Relaxed crystal structures

SrCaCl2F2 (P4/nmm), relaxed in r2SCAN+rVV10:
{"group": "P4/nmm", "origin": 2, "cell": {"a": 3.987, "c": 13.682}, "sites": [["Sr", "2c", 0.25, 0.25, 0.1562], ["Ca", "2c", 0.25, 0.25, 0.6452], ["Cl", "2c", 0.25, 0.25, 0.4315], ["Cl", "2c", 0.25, 0.25, 0.925], ["F", "4f", 0.75, 0.25, 0.2609]]}

(NO)(BrF4) (I4cm), relaxed in r2SCAN+rVV10:
{"group": "I4cm", "cell": {"a": 6.113, "c": 10.697}, "sites": [["N", "4a", 0, 0, 0], ["Br", "4b", 0.5, 0, 0.1771], ["O", "4a", 0, 0, 0.3995], ["F", "8c", 0.1518, 0.6518, 0.3003], ["F", "8c", 0.1623, 0.6623, 0.0482]]}

CaSb2F8 (C2), relaxed in r2SCAN+rVV10:
{"group": "C2", "cell": {"a": 7.014, "b": 7.092, "c": 7.369, "beta": 118.12}, "sites": [["Ca", "2a", 0, 0, 0], ["Sb", "4c", 0.6715, -0.0168, 0.3331], ["F", "4c", 0.3755, 0.0328, 0.2894], ["F", "4c", 0.7144, 0.9447, 0.0876], ["F", "4c", 1.0354, 0.2223, 0.2466], ["F", "4c", 0.1115, 0.7474, 0.2203]]}

CaSb2F8 (P1), relaxed in r2SCAN+rVV10:
{"group": "P1", "cell": {"a": 4.574, "b": 4.981, "c": 7.472, "alpha": 105.71, "beta": 107.87, "gamma": 86.38}, "sites": [["Ca", "1a", 0, 0, 0], ["Sb", "1a", 0.688, 0.6378, 0.3174], ["Sb", "1a", 0.3118, 0.2625, 0.6522], ["F", "1a", 0.299, 0.4332, 0.1992], ["F", "1a", 0.5066, 0.5817, 0.6073], ["F", "1a", 0.7337, 0.6456, 0.063], ["F", "1a", 0.4034, 0.1124, 0.8918], ["F", "1a", 0.8325, 0.2307, 0.2558], ["F", "1a", 0.7653, 0.1526, 0.7173], ["F", "1a", 0.3639, 0.9379, 0.2741], ["F", "1a", 0.1613, 0.588, 0.8219]]}
